Relaxed structures from a DFT study of interstitial N in ZrO2 (P21/c)

They can include metastable forms, forms that only their symmetry keeps from distorting, and reference structures, such as a clean host or a free molecule. Many lattices were held, and may come from another functional. Learned potentials proposed many of the starting structures, and made any amorphous part.

A supercell with the defect (1 N, 96 O and 48 Zr atoms, charge +2, net moment 1 μB), relaxed in HSE06:
145
Lattice="-4.2917 -10.4497 -5.2508 4.2917 -10.4497 5.2508 -11.1685 5.2249 5.2802" pbc="T T T"
Zr -3.376 -10.216 -3.722
O -4.956 -9.106 -2.766
O -4.476 -11.794 -2.508
O -4.496 -6.565 -2.503
O -2.601 -4.226 -1.853
O -2.632 -14.806 -1.806
O -7.771 -9.579 -1.84
O -2.623 -9.546 -1.848
Zr -6.059 -10.667 -1.509
Zr -6.098 -5.484 -1.531
Zr -3.808 -13.28 -1.08
Zr -8.968 -8.083 -1.108
Zr -3.814 -8.048 -1.095
O -2.078 -17.477 -0.861
O -7.25 -12.151 -0.765
O -2.094 -12.17 -0.795
O -7.259 -6.969 -0.8
O -12.413 -6.948 -0.769
O -2.109 -6.916 -0.776
O -0.187 -19.635 -0.144
O -5.378 -14.406 -0.105
O -0.227 -14.393 -0.125
O -10.538 -9.178 -0.107
O -5.363 -9.178 -0.117
O -0.223 -9.191 -0.121
O -10.562 -3.953 -0.096
O -5.412 -4 -0.123
O -0.253 -3.94 -0.115
O -4.911 -11.714 0.13
O -10.081 -6.495 0.141
O -4.929 -6.507 0.127
O -3.033 -3.491 0.724
O -3.066 -13.93 0.817
O -8.195 -8.749 0.79
O -3.021 -8.734 0.792
O -13.356 -3.486 0.832
O -8.229 -3.523 0.801
Zr -1.342 -18.059 1.106
Zr -6.476 -12.821 1.115
Zr -1.357 -12.845 1.093
Zr -11.635 -7.617 1.122
Zr -6.496 -7.618 1.111
Zr -1.331 -7.612 1.112
Zr -11.64 -2.385 1.144
Zr -6.541 -2.396 1.14
Zr -1.314 -2.441 1.18
Zr 0.908 -15.443 1.517
Zr 0.885 -10.293 1.468
Zr -9.389 -10.227 1.537
Zr -4.235 -10.217 1.528
Zr -9.408 -5.011 1.547
Zr -4.249 -5.01 1.524
Zr 0.919 -5.014 1.536
Zr -4.205 0.203 1.491
Zr -4.258 -15.437 1.554
O -2.513 -16.52 1.797
O -2.509 -11.319 1.834
O -12.852 -6.119 1.846
O -2.538 -6.113 1.84
O -7.692 -11.355 1.864
O -7.694 -6.128 1.853
O -2.532 -0.961 1.874
O -7.713 -0.911 1.869
O -5.825 -14.323 2.527
O -0.687 -14.343 2.509
O -10.966 -9.121 2.526
O -5.8 -9.098 2.514
O -0.512 -9.088 2.533
O -10.967 -3.882 2.536
O -5.812 -3.883 2.504
O -0.66 -3.864 2.523
O -5.815 1.322 2.509
O -5.356 -17.024 2.76
O -10.511 -11.809 2.76
O -5.35 -11.779 2.76
O -0.2 -11.807 2.751
O -10.524 -6.575 2.769
O -5.347 -6.555 2.751
O -0.23 -6.524 2.77
O -10.526 -1.346 2.792
O -5.36 -1.339 2.76
O -8.655 -14.791 3.437
O -3.501 -14.79 3.431
O -8.622 -9.539 3.424
O -3.46 -9.53 3.419
O -3.475 -4.29 3.39
O -8.631 0.871 3.447
O -8.641 -4.324 3.457
Zr -12.066 -10.669 3.744
Zr -6.91 -10.657 3.737
Zr -1.798 -10.683 3.747
O 1.651 -9.773 3.743
Zr -12.085 -5.44 3.733
Zr -6.919 -5.433 3.735
Zr -1.812 -5.42 3.74
Zr -6.904 -0.226 3.742
Zr -6.92 -15.896 3.756
Zr -12.09 -0.21 3.757
Zr 0.327 -13.362 4.139
Zr -4.676 -2.803 4.149
Zr -4.701 -13.285 4.167
Zr -9.782 -13.239 4.186
Zr -9.823 -8.067 4.16
Zr -4.674 -8.045 4.157
Zr 0.391 -7.912 4.231
Zr -9.835 -2.832 4.187
Zr -9.791 2.34 4.183
O -3.002 -12.163 4.462
O -8.111 -12.142 4.498
O 1.973 -11.818 4.479
O -8.131 -6.917 4.497
O -2.966 -6.932 4.478
O -8.122 -1.733 4.499
N 1.333 -10.645 4.722
O -6.243 -9.165 5.142
O -1.1 -9.188 5.13
O -6.225 -3.939 5.135
O -11.012 3.925 5.345
O -0.726 -11.799 5.397
O -10.95 -11.701 5.39
O -5.793 -11.712 5.401
O -10.935 -6.488 5.398
O -5.782 -6.483 5.371
O -0.644 -6.491 5.379
O -10.94 -1.269 5.42
O -5.783 -1.264 5.384
O -3.881 -3.507 6.034
O -9.058 -8.731 6.051
O -3.92 -8.734 6.065
O 1.159 -8.57 6.143
O -9.074 1.716 6.08
O -9.074 -3.531 6.169
Zr -7.346 -7.627 6.343
Zr -2.21 -7.646 6.386
Zr -7.351 -2.381 6.359
Zr -5.03 -4.994 6.734
Zr -5.115 -10.231 6.796
O -8.564 -11.332 7.128
O -3.367 -6.112 7.089
O -8.541 -0.88 7.098
O -8.507 -6.106 7.185
O -6.672 -9.106 7.78
O -6.653 -3.903 7.759
O -6.112 -6.602 7.985
Zr -7.46 -5.417 8.911
